Relaxed structures from a DFT study of interstitial H in amorphous In-Ga-Zn oxide (In:Ga:Zn = 2:2:1)

They can include metastable forms and reference structures, such as a clean host or a free molecule. Learned potentials proposed many of the starting structures, and made any amorphous part.

A periodic cell (Ga28HIn28O98Zn14, charge +1), relaxed in r2SCAN:
169
Lattice="12.855 0 0 0 12.855 0 0 0 12.855" pbc="T T T"
Ga 10.019 2.876 0.006
O 1.996 12.413 0.001
O 5.422 3.706 0.1
O 10.764 7.59 0.314
Zn 7.848 9.707 0.319
O 1.18 7.407 0.366
O 9.667 4.676 0.493
O 8.403 2.24 0.626
In 7.479 4.569 0.798
O 8.146 11.652 0.778
O 11.644 2.65 0.94
Ga 0.471 3.638 0.887
O 3.276 9.071 1.128
O 5.794 9.978 1.075
O 3.71 0.885 1.189
O 0.927 10.229 1.268
O 10.955 10.698 1.421
In 6.082 11.956 1.402
O 12.722 0.169 1.45
Ga 1.853 0.637 1.549
In 5.3 2.174 1.5
O 12.764 5.17 1.718
O 3.617 5.361 1.685
Ga 1.399 8.536 1.864
O 1.506 2.519 1.969
Zn 10.851 4.991 1.997
O 8.472 8.965 2.001
H 3.958 4.547 2.096
O 7.532 6.162 2.144
In 10.605 8.476 2.223
Ga 12.642 11.286 2.156
Ga 11.544 1.301 2.315
O 6.545 0.792 2.519
Ga 4.414 9.683 2.502
O 9.865 0.565 2.555
O 6.899 3.522 2.582
Ga 7.165 7.884 2.745
In 9.267 11.352 2.654
In 8.356 1.982 2.842
O 5.366 8.165 3.022
O 12.603 8.594 3.014
Zn 4.131 6.671 3.102
O 4.753 11.498 3.102
O 4.288 2.875 3.238
Zn 1.038 5.782 3.162
O 10.431 6.547 3.219
O 1.98 0.054 3.284
O 9.743 3.662 3.274
O 2.159 7.398 3.252
Ga 2.488 2.949 3.492
In 8.599 5.454 3.849
O 10.092 9.786 3.893
O 2.99 9.9 3.895
O 12.288 11.68 3.9
O 12.02 1.844 4.009
O 7.674 11.481 3.974
Ga 3.076 11.764 4.241
O 2.294 4.66 4.25
In 6.038 12.838 4.425
In 5.89 3.645 4.457
O 7.774 7.45 4.517
O 12.641 5.166 4.628
O 5.11 5.718 4.564
Ga 2.132 8.534 4.79
In 11.982 9.866 4.846
In 0.485 0.435 4.927
O 7.269 1.778 4.851
Ga 11.345 6.417 4.898
O 1.736 2.299 5.077
In 10.957 3.321 5.059
Zn 9.217 8.534 5.159
O 4.168 0.057 5.414
O 7.41 4.769 5.484
O 10.069 5.256 5.572
O 1.789 11.804 5.647
Ga 1.018 4.094 5.715
O 11.125 8.001 5.737
O 3.354 7.599 5.792
Ga 8.139 11.35 5.76
O 0.783 9.055 5.937
In 3.63 5.436 5.978
O 9.395 12.741 5.965
Zn 3.34 1.73 6.124
O 4.808 3.087 6.199
In 6.52 6.707 6.158
Ga 8.373 1.433 6.289
O 6.554 12.05 6.393
O 9.459 2.899 6.478
O 8.582 9.765 6.485
O 12.398 3.396 6.654
O 11.353 10.507 6.845
Ga 8.749 4.723 6.919
O 2.043 4.842 7.045
Zn 4.752 11.681 6.963
O 12.743 0.223 7.075
O 5.757 8.397 7.225
O 8.327 6.618 7.296
Ga 3.895 8.511 7.297
Ga 12.301 8.327 7.389
In 1.208 11.102 7.447
O 5.131 5.455 7.544
O 3.478 10.29 7.542
O 12.765 6.582 7.612
In 10.771 12.584 7.563
O 2.26 1.83 7.734
Ga 5.733 3.678 7.722
Ga 9.831 9.779 7.832
Zn 11.881 4.909 8.001
O 8.113 1.104 8.056
O 7.515 3.9 8.183
In 0.194 2.061 8.28
Zn 1.608 6.233 8.428
O 10.634 8.235 8.442
O 10.001 4.954 8.518
O 3.157 7.459 8.588
O 0.408 9.501 8.566
O 10.82 1.537 8.719
Ga 9.478 6.797 8.705
O 4.82 12.424 8.837
O 5.337 2.382 9.031
Ga 6.48 8.58 8.957
O 9.886 11.272 8.965
In 3.524 1.255 9.14
In 9.071 2.739 9.12
O 8.153 9.264 9.137
O 0.172 3.976 9.248
In 6.628 0.495 9.257
O 2.034 11.964 9.252
In 4.506 6.334 9.641
O 6.496 6.859 9.581
In 3.657 10.708 9.767
O 5.125 9.286 10.018
Ga 8.592 10.704 10.161
O 0.196 1.519 10.362
O 1.783 6.065 10.404
Ga 0.312 9.637 10.389
O 4.355 4.489 10.545
Zn 11.198 1.424 10.649
O 7.543 1.94 10.622
O 9.441 6.877 10.617
O 7.452 11.985 10.659
Ga 0.677 4.659 10.829
In 6.124 3.453 10.908
O 10.159 3.16 11.02
O 2.062 9.501 11.025
In 1.214 12.795 11.003
O 3.168 1.12 11.093
O 12.155 8.265 11.101
O 12.548 11.25 11.091
Zn 7.425 6.768 11.255
Zn 10.091 5.138 11.378
Zn 2.233 7.607 11.505
Ga 10.336 8.281 11.45
O 7.537 4.889 11.592
O 9.585 9.968 11.613
O 12.045 5.374 11.724
O 4.109 7.032 11.78
O 4.126 11.128 11.85
O 10.154 0.449 11.951
O 7.029 8.38 12.115
In 8.003 0.522 12.219
In 5.016 8.972 12.207
O 1.617 3.999 12.331
Ga 3.98 0.098 12.365
In 3.611 4.975 12.448
In 10.952 11.47 12.365
Ga 12.424 6.94 12.585
O 5.861 0.551 12.687
Zn 2.379 10.46 12.827

A periodic cell (Ga28HIn28O98Zn14, charge +1), relaxed in HSE06:
169
Lattice="12.855 0 0 0 12.855 0 0 0 12.855" pbc="T T T"
Ga 10.02 2.87 0.009
O 5.412 3.68 0.113
O 10.761 7.623 0.291
Zn 7.817 9.696 0.349
O 1.15 7.43 0.362
O 9.668 4.664 0.497
O 8.416 2.224 0.633
In 7.484 4.552 0.82
O 8.139 11.65 0.793
O 11.648 2.644 0.939
Ga 0.484 3.631 0.894
O 3.279 9.075 1.119
O 5.781 9.994 1.055
O 3.712 0.875 1.187
O 0.956 10.252 1.313
O 10.957 10.724 1.404
In 6.084 11.959 1.409
O 12.734 0.182 1.484
In 5.288 2.164 1.513
Ga 1.857 0.629 1.558
O 12.771 5.134 1.749
O 3.64 5.355 1.684
Ga 1.383 8.541 1.864
O 1.525 2.516 1.967
Zn 10.858 4.973 2.005
O 8.466 8.919 1.999
H 3.971 4.544 2.098
O 7.531 6.125 2.171
In 10.594 8.464 2.214
Ga 12.633 11.295 2.157
Ga 11.548 1.312 2.328
O 6.537 0.792 2.522
Ga 4.418 9.681 2.491
O 9.87 0.578 2.572
O 6.898 3.503 2.586
In 9.283 11.374 2.645
In 8.351 1.976 2.85
Ga 7.167 7.848 2.756
O 5.371 8.158 2.993
O 12.579 8.596 2.989
Zn 4.133 6.669 3.106
O 4.769 11.49 3.098
O 4.289 2.894 3.234
Zn 1.035 5.785 3.178
O 10.426 6.538 3.218
O 1.992 0.054 3.294
O 9.744 3.651 3.288
O 2.147 7.413 3.252
Ga 2.49 2.953 3.495
In 8.609 5.439 3.863
O 10.093 9.791 3.861
O 3.015 9.903 3.906
O 12.302 11.669 3.908
O 12.023 1.839 4.027
O 7.703 11.501 3.965
Ga 3.086 11.763 4.244
O 2.293 4.657 4.256
In 6.046 12.829 4.421
In 5.888 3.648 4.459
O 7.772 7.433 4.526
O 5.102 5.713 4.582
O 12.648 5.178 4.65
O 7.28 1.762 4.843
Ga 2.138 8.546 4.788
In 11.972 9.857 4.83
In 0.495 0.426 4.924
Ga 11.337 6.41 4.894
O 1.745 2.298 5.076
In 10.961 3.311 5.072
Zn 9.212 8.546 5.133
O 4.179 0.052 5.404
O 7.411 4.762 5.482
O 10.072 5.242 5.568
Ga 1.026 4.094 5.715
O 11.119 7.998 5.718
O 1.8 11.812 5.657
O 3.345 7.609 5.8
Ga 8.143 11.354 5.751
O 0.771 9.055 5.91
In 3.631 5.458 5.993
O 9.391 12.739 5.996
Zn 3.347 1.73 6.124
O 4.843 3.063 6.204
In 6.533 6.691 6.174
Ga 8.37 1.43 6.29
O 6.553 12.036 6.365
O 9.459 2.892 6.468
O 8.579 9.767 6.464
O 12.411 3.39 6.655
O 11.339 10.485 6.826
Ga 8.758 4.71 6.92
O 2.047 4.852 7.037
Zn 4.759 11.698 6.968
O 12.741 0.223 7.071
O 5.763 8.378 7.227
O 8.323 6.592 7.308
Ga 3.909 8.512 7.299
Ga 12.287 8.344 7.373
In 1.233 11.107 7.448
O 5.138 5.443 7.538
O 12.757 6.604 7.627
O 3.498 10.288 7.551
In 10.787 12.57 7.555
O 2.268 1.812 7.744
Ga 5.752 3.677 7.72
Ga 9.815 9.776 7.814
Zn 11.905 4.907 8.008
O 8.059 1.132 8.05
O 7.532 3.898 8.187
In 0.199 2.054 8.276
Zn 1.606 6.255 8.421
O 10.615 8.235 8.422
O 10.019 4.953 8.508
O 0.398 9.523 8.545
O 3.183 7.441 8.577
O 10.792 1.522 8.708
Ga 9.494 6.78 8.694
O 4.814 12.462 8.838
O 9.882 11.27 8.939
Ga 6.469 8.584 8.962
O 5.339 2.414 9.056
In 9.058 2.721 9.121
O 8.129 9.292 9.122
In 3.541 1.304 9.154
In 6.617 0.515 9.28
O 0.178 3.958 9.264
O 2.025 11.929 9.261
O 6.472 6.87 9.591
In 4.501 6.33 9.656
In 3.666 10.727 9.768
O 5.118 9.302 10.019
Ga 8.59 10.722 10.14
O 0.181 1.473 10.328
O 1.773 6.081 10.398
Ga 0.315 9.652 10.369
Zn 11.184 1.416 10.634
O 7.53 1.946 10.636
O 4.367 4.502 10.572
O 9.438 6.873 10.607
O 7.467 12.009 10.648
Ga 0.683 4.675 10.831
In 6.126 3.461 10.936
O 10.147 3.152 11.023
O 2.049 9.499 11.023
In 1.22 12.786 10.993
O 3.164 1.106 11.084
O 12.134 8.291 11.072
O 12.549 11.248 11.101
Zn 7.42 6.773 11.251
Zn 10.105 5.136 11.388
Ga 10.316 8.293 11.427
Zn 2.234 7.611 11.516
O 7.504 4.899 11.634
O 9.58 9.978 11.584
O 12.052 5.401 11.716
O 4.104 7.033 11.787
O 4.11 11.134 11.84
O 10.143 0.428 11.937
O 7.012 8.385 12.113
In 8 0.519 12.227
In 5.011 8.974 12.201
O 1.619 4.018 12.335
In 10.941 11.459 12.343
Ga 3.975 0.096 12.365
In 3.622 4.974 12.461
Ga 12.412 6.987 12.537
O 5.86 0.531 12.694
Zn 2.368 10.464 12.825
O 1.984 12.426 12.849

A periodic cell (Ga28HIn28O98Zn14, charge +1), relaxed in r2SCAN:
169
Lattice="12.855 0 0 0 12.855 0 0 0 12.855" pbc="T T T"
O 1.983 12.442 -0.001
O 5.436 3.737 0.099
Ga 12.438 6.635 0.092
Zn 7.849 9.694 0.298
O 1.183 7.402 0.391
O 10.824 7.535 0.36
O 9.655 4.678 0.494
O 8.397 2.239 0.629
In 7.466 4.593 0.793
O 8.144 11.649 0.768
Ga 0.445 3.651 0.858
O 11.621 2.697 0.975
O 3.276 9.095 1.116
O 5.791 9.988 1.077
O 3.679 0.96 1.164
O 0.943 10.263 1.285
O 10.957 10.711 1.412
In 6.083 11.964 1.387
O 12.716 0.205 1.454
Ga 1.837 0.672 1.542
In 5.3 2.198 1.493
O 12.708 5.274 1.624
O 3.608 5.376 1.686
Ga 1.407 8.564 1.856
O 1.465 2.569 1.974
Zn 10.78 4.942 2.05
O 8.471 8.97 1.993
H 3.949 4.562 2.097
Ga 12.633 11.315 2.142
O 7.521 6.173 2.152
In 10.597 8.482 2.228
Ga 11.53 1.315 2.329
O 6.535 0.804 2.51
Ga 4.411 9.704 2.496
O 9.855 0.576 2.559
O 6.897 3.538 2.585
In 9.261 11.359 2.639
Ga 7.157 7.9 2.743
In 8.341 1.987 2.841
O 5.359 8.184 3.021
O 12.601 8.582 3.001
Zn 4.13 6.686 3.101
O 4.74 11.528 3.084
O 4.281 2.897 3.232
Zn 1.022 5.829 3.158
O 10.411 6.542 3.226
O 2.162 7.422 3.246
O 1.983 0.105 3.281
O 9.723 3.667 3.297
Ga 2.482 2.97 3.483
In 8.572 5.474 3.87
O 10.086 9.802 3.885
O 2.987 9.926 3.884
O 12.287 11.699 3.89
O 12.002 1.859 4.022
O 7.67 11.495 3.962
O 2.274 4.687 4.223
Ga 3.071 11.792 4.227
In 6.029 12.849 4.415
In 5.882 3.657 4.46
O 7.761 7.468 4.523
O 12.619 5.165 4.572
O 5.104 5.728 4.559
O 7.264 1.788 4.849
Ga 2.133 8.56 4.782
In 11.979 9.881 4.832
In 0.479 0.455 4.925
Ga 11.333 6.42 4.902
O 1.729 2.325 5.069
In 10.927 3.316 5.085
Zn 9.213 8.55 5.157
O 4.162 0.075 5.411
O 7.397 4.783 5.503
O 10.063 5.26 5.589
O 1.783 11.824 5.63
Ga 1.003 4.11 5.689
O 11.117 8.016 5.716
Ga 8.136 11.361 5.748
O 3.358 7.624 5.778
O 0.777 9.074 5.918
In 3.623 5.457 5.973
O 9.389 12.752 5.969
Zn 3.332 1.75 6.119
O 4.801 3.102 6.201
In 6.511 6.725 6.175
Ga 8.353 1.433 6.297
O 6.551 12.067 6.377
O 9.433 2.906 6.506
O 8.561 9.775 6.481
O 12.388 3.419 6.643
O 11.327 10.51 6.828
Ga 8.735 4.742 6.943
O 2.025 4.862 7.017
Zn 4.756 11.699 6.962
O 12.738 0.236 7.07
O 5.751 8.419 7.229
O 8.317 6.631 7.317
Ga 3.89 8.534 7.288
Ga 12.296 8.36 7.378
In 1.23 11.136 7.442
O 5.117 5.473 7.542
O 3.474 10.314 7.536
O 12.756 6.604 7.565
In 10.77 12.574 7.565
O 2.252 1.847 7.729
Ga 5.719 3.696 7.729
Ga 9.81 9.782 7.828
Zn 11.868 4.94 7.986
O 8.096 1.104 8.063
O 7.501 3.913 8.205
In 0.184 2.079 8.274
Zn 1.591 6.256 8.399
O 10.632 8.244 8.42
O 9.995 4.971 8.53
O 0.414 9.543 8.538
O 3.139 7.481 8.566
O 10.815 1.53 8.716
Ga 9.477 6.82 8.722
O 4.824 12.428 8.841
O 5.33 2.393 9.034
Ga 6.464 8.587 8.967
O 9.886 11.262 8.977
In 3.521 1.259 9.13
In 9.063 2.734 9.116
O 8.146 9.253 9.137
O 0.156 3.996 9.225
O 2.047 12.005 9.244
In 6.627 0.487 9.281
O 6.465 6.867 9.592
In 4.463 6.367 9.659
In 3.647 10.719 9.775
O 5.112 9.297 10.028
Ga 8.611 10.667 10.187
O 0.192 1.559 10.365
O 1.791 6.062 10.365
Ga 0.298 9.669 10.368
Zn 11.193 1.417 10.645
O 7.535 1.938 10.628
O 4.359 4.51 10.551
O 9.465 6.892 10.635
O 7.479 11.97 10.67
Ga 0.671 4.677 10.802
In 6.131 3.477 10.895
O 10.148 3.154 11.015
O 2.058 9.533 11.011
In 1.212 12.828 10.995
O 3.161 1.149 11.084
O 12.227 8.28 11.07
O 12.544 11.296 11.067
Zn 7.443 6.788 11.24
Zn 10.073 5.133 11.358
Zn 2.115 7.621 11.485
Ga 10.475 8.234 11.48
O 7.557 4.9 11.58
O 9.607 9.907 11.633
O 12.037 5.321 11.738
O 4.035 7.061 11.773
O 4.117 11.158 11.856
O 10.16 0.454 11.962
O 6.986 8.36 12.142
In 8.005 0.522 12.22
In 4.979 8.97 12.222
O 1.605 4.045 12.333
In 10.942 11.452 12.339
Ga 3.966 0.129 12.363
In 3.612 5.011 12.448
O 5.851 0.566 12.687
Zn 2.367 10.486 12.81
Ga 10.002 2.88 12.852

A periodic cell (Ga28HIn28O98Zn14, charge +1), relaxed in HSE06:
169
Lattice="12.855 0 0 0 12.855 0 0 0 12.855" pbc="T T T"
Ga 9.998 2.876 -0.001
O 5.429 3.713 0.114
Ga 12.432 6.617 0.117
Zn 7.821 9.681 0.326
O 1.161 7.414 0.394
O 10.835 7.546 0.351
O 9.647 4.667 0.495
O 8.408 2.217 0.637
In 7.462 4.58 0.813
O 8.139 11.644 0.783
Ga 0.448 3.65 0.859
O 11.621 2.699 0.975
O 3.273 9.104 1.111
O 5.775 10.002 1.056
O 3.675 0.96 1.158
O 0.961 10.283 1.319
O 10.958 10.736 1.397
In 6.088 11.964 1.395
O 12.724 0.221 1.484
Ga 1.837 0.671 1.547
In 5.289 2.187 1.506
O 12.703 5.267 1.627
O 3.638 5.375 1.682
Ga 1.396 8.573 1.853
O 1.472 2.574 1.971
O 8.466 8.922 1.991
H 3.971 4.564 2.095
Zn 10.771 4.923 2.059
Ga 12.626 11.326 2.142
O 7.516 6.138 2.181
In 10.586 8.471 2.222
Ga 11.531 1.328 2.341
O 6.525 0.803 2.513
Ga 4.414 9.705 2.485
O 9.86 0.589 2.576
O 6.896 3.519 2.591
In 9.277 11.38 2.631
In 8.333 1.98 2.848
Ga 7.157 7.866 2.756
O 5.363 8.181 2.996
O 12.58 8.579 2.977
Zn 4.131 6.687 3.107
O 4.756 11.521 3.08
O 4.281 2.917 3.227
Zn 1.013 5.842 3.172
O 10.401 6.534 3.226
O 2.152 7.439 3.246
O 1.991 0.104 3.285
O 9.723 3.658 3.312
Ga 2.484 2.983 3.481
In 8.578 5.46 3.888
O 10.088 9.806 3.854
O 3.009 9.933 3.893
O 12.3 11.688 3.897
O 12.004 1.855 4.038
O 7.699 11.514 3.953
O 2.266 4.691 4.219
Ga 3.079 11.795 4.228
In 6.037 12.841 4.411
In 5.878 3.661 4.462
O 7.759 7.451 4.534
O 12.619 5.176 4.584
O 5.095 5.722 4.576
O 7.274 1.772 4.841
Ga 2.139 8.575 4.78
In 11.97 9.873 4.817
In 0.488 0.448 4.919
Ga 11.322 6.415 4.899
O 1.739 2.328 5.063
In 10.929 3.305 5.099
Zn 9.208 8.562 5.134
O 4.172 0.071 5.399
O 7.398 4.775 5.504
O 10.065 5.247 5.587
O 1.793 11.835 5.638
Ga 1.01 4.111 5.681
O 11.111 8.013 5.698
Ga 8.139 11.365 5.74
O 3.352 7.637 5.784
O 0.765 9.074 5.889
In 3.627 5.486 5.989
O 9.383 12.75 6
Zn 3.34 1.752 6.116
O 4.839 3.074 6.206
In 6.526 6.708 6.197
Ga 8.349 1.43 6.298
O 6.548 12.05 6.349
O 9.433 2.899 6.496
O 8.561 9.777 6.462
O 12.402 3.415 6.64
O 11.313 10.496 6.808
Ga 8.746 4.729 6.949
O 2.03 4.872 7.002
Zn 4.761 11.715 6.966
O 12.736 0.241 7.065
O 5.758 8.402 7.233
O 8.315 6.606 7.331
Ga 3.904 8.537 7.29
Ga 12.288 8.376 7.362
In 1.254 11.146 7.443
O 5.129 5.461 7.533
O 3.491 10.313 7.545
O 12.752 6.625 7.576
In 10.785 12.56 7.558
O 2.262 1.83 7.737
Ga 5.739 3.693 7.728
Ga 9.798 9.78 7.812
Zn 11.893 4.938 7.989
O 8.037 1.13 8.056
O 7.519 3.91 8.21
In 0.191 2.074 8.268
Zn 1.591 6.272 8.392
O 10.619 8.245 8.396
O 10.016 4.973 8.521
O 0.405 9.569 8.514
O 3.166 7.459 8.55
O 10.784 1.515 8.707
Ga 9.499 6.806 8.714
O 4.821 12.462 8.842
Ga 6.454 8.595 8.973
O 9.886 11.258 8.956
In 3.539 1.299 9.14
O 5.331 2.426 9.059
In 9.046 2.711 9.118
O 8.126 9.278 9.125
O 0.165 3.981 9.235
O 2.043 11.982 9.249
In 6.619 0.497 9.307
O 6.443 6.88 9.602
In 4.458 6.371 9.681
In 3.65 10.735 9.779
O 5.104 9.313 10.028
Ga 8.619 10.674 10.176
O 0.176 1.518 10.331
Ga 0.299 9.685 10.346
O 1.787 6.071 10.357
Zn 11.179 1.404 10.63
O 7.519 1.94 10.644
O 4.371 4.529 10.581
O 9.471 6.887 10.628
O 7.5 11.985 10.662
Ga 0.679 4.689 10.801
In 6.129 3.482 10.923
O 10.132 3.143 11.017
O 12.219 8.303 11.035
O 2.048 9.537 11.003
In 1.218 12.823 10.983
O 3.158 1.136 11.075
O 12.549 11.299 11.073
Zn 7.445 6.794 11.235
Zn 10.088 5.128 11.361
Zn 2.099 7.626 11.491
Ga 10.483 8.233 11.467
O 7.521 4.91 11.619
O 9.614 9.906 11.613
O 12.046 5.327 11.74
O 4.021 7.066 11.78
O 4.1 11.166 11.847
O 10.151 0.427 11.95
O 6.967 8.365 12.137
In 8.005 0.515 12.228
In 4.971 8.971 12.215
O 1.606 4.065 12.339
In 10.939 11.438 12.32
Ga 3.96 0.128 12.364
In 3.619 5.016 12.46
O 5.849 0.543 12.696
Zn 2.353 10.492 12.806
O 1.968 12.457 12.847

A periodic cell (Ga28HIn28O98Zn14, charge +1), relaxed in r2SCAN:
169
Lattice="12.855 0 0 0 12.855 0 0 0 12.855" pbc="T T T"
Ga 9.993 2.89 0.017
O 2.005 12.528 0.033
O 5.487 3.725 0.114
Ga 12.42 6.631 0.126
Zn 7.852 9.631 0.294
O 1.159 7.426 0.373
O 10.813 7.545 0.356
O 9.646 4.682 0.504
O 8.401 2.22 0.64
Ga 0.404 3.681 0.823
In 7.47 4.582 0.781
O 8.139 11.606 0.752
O 11.604 2.713 0.999
O 5.819 9.914 1.043
O 3.648 1.187 1.094
O 3.282 9.077 1.065
O 1 10.302 1.331
In 6.057 11.909 1.29
O 11.01 10.734 1.417
O 12.766 0.277 1.498
In 5.381 2.189 1.53
Ga 1.865 0.793 1.593
O 12.685 5.298 1.631
O 3.453 5.088 1.764
Ga 1.412 8.566 1.84
O 1.492 2.703 1.974
O 8.476 8.924 1.995
Zn 10.77 4.934 2.066
O 7.524 6.124 2.175
In 10.609 8.47 2.229
Ga 12.683 11.38 2.152
Ga 11.548 1.341 2.371
O 6.591 0.724 2.466
Ga 4.421 9.64 2.455
O 9.886 0.568 2.578
O 6.882 3.489 2.574
In 9.278 11.356 2.605
Ga 7.144 7.859 2.725
In 8.363 1.964 2.849
Ga 2.861 3.665 2.821
O 5.323 8.069 2.921
Zn 4.121 6.527 2.989
O 12.619 8.534 2.982
O 4.743 11.48 2.974
Zn 0.944 5.884 3.212
O 10.426 6.538 3.249
O 2.177 7.398 3.221
O 2.019 0.105 3.285
O 9.715 3.664 3.315
O 4.294 2.669 3.434
In 8.606 5.499 3.897
O 10.113 9.81 3.861
O 3.026 9.884 3.866
O 12.336 11.712 3.914
O 7.717 11.418 3.963
O 12.037 1.879 4.056
O 2.261 4.665 4.25
Ga 3.077 11.739 4.18
In 6.098 12.754 4.346
In 5.959 3.675 4.467
O 5.092 5.685 4.537
O 7.739 7.475 4.522
O 12.608 5.129 4.587
O 7.302 1.738 4.823
Ga 2.159 8.527 4.769
In 12.007 9.872 4.803
Ga 11.353 6.409 4.943
In 0.544 0.488 4.961
In 10.927 3.319 5.103
Zn 9.22 8.554 5.113
Zn 3.6 1.839 5.192
O 4.231 12.846 5.3
O 1.747 2.23 5.463
O 7.419 4.8 5.514
O 10.064 5.264 5.619
O 1.839 11.825 5.635
Ga 1.032 4.003 5.674
O 11.105 8.024 5.69
O 3.377 7.612 5.786
Ga 8.162 11.328 5.756
O 0.801 9.08 5.887
In 3.613 5.443 5.968
O 9.413 12.712 5.994
O 4.85 3.074 6.163
In 6.503 6.723 6.192
Ga 8.368 1.399 6.295
O 6.571 12.034 6.351
O 9.424 2.891 6.513
O 8.545 9.727 6.473
O 12.352 3.439 6.669
O 11.323 10.405 6.849
Zn 4.777 11.668 6.92
H 2.064 2.079 6.983
Ga 8.732 4.727 6.966
O 1.982 4.899 6.99
O 12.748 0.203 7.127
O 8.292 6.615 7.346
O 5.747 8.412 7.25
Ga 3.887 8.529 7.298
Ga 12.255 8.441 7.37
In 1.277 11.137 7.442
O 5.098 5.439 7.537
O 12.727 6.674 7.52
O 3.49 10.311 7.552
In 10.797 12.491 7.578
Ga 5.709 3.661 7.714
Zn 11.864 5.007 7.939
Ga 9.745 9.726 7.851
O 2.058 2.069 7.986
O 8.065 1.1 8.054
O 7.484 3.901 8.214
Zn 1.56 6.314 8.345
In 12.822 2.116 8.368
O 10.611 8.223 8.445
O 9.985 4.952 8.535
O 0.444 9.565 8.542
O 3.14 7.484 8.577
Ga 9.472 6.791 8.732
O 10.749 1.457 8.756
O 4.839 12.401 8.795
In 3.522 1.195 9.026
O 5.305 2.365 9.014
Ga 6.424 8.55 9.004
O 9.855 11.221 8.977
In 9.03 2.716 9.129
O 8.107 9.233 9.152
O 2.091 12.068 9.23
In 6.619 0.471 9.283
O 0.004 4.033 9.266
O 6.387 6.83 9.616
In 4.388 6.295 9.681
In 3.661 10.737 9.812
O 5.107 9.3 10.084
Ga 8.581 10.647 10.203
O 1.755 6.092 10.31
O 0.117 1.575 10.445
Ga 0.325 9.684 10.371
O 7.517 1.914 10.63
O 4.317 4.455 10.599
O 9.458 6.869 10.639
Zn 11.133 1.361 10.704
O 7.452 11.954 10.678
Ga 0.645 4.714 10.787
In 6.109 3.452 10.895
In 1.232 0.027 11.004
O 3.162 1.179 11.001
O 10.125 3.123 11.031
O 2.081 9.548 11.024
O 12.22 8.318 11.062
O 12.583 11.318 11.068
Zn 7.434 6.727 11.22
Zn 10.072 5.107 11.344
Zn 2.105 7.611 11.486
Ga 10.473 8.214 11.464
O 7.581 4.846 11.552
O 9.59 9.881 11.633
O 12.018 5.332 11.762
O 4.002 6.985 11.813
O 4.115 11.239 11.883
O 10.128 0.377 11.985
In 7.999 0.505 12.228
O 6.988 8.276 12.155
In 4.973 8.874 12.236
O 1.569 4.058 12.3
In 10.961 11.395 12.321
Ga 3.931 0.226 12.352
In 3.608 4.93 12.53
O 5.837 0.587 12.689
Zn 2.398 10.549 12.827
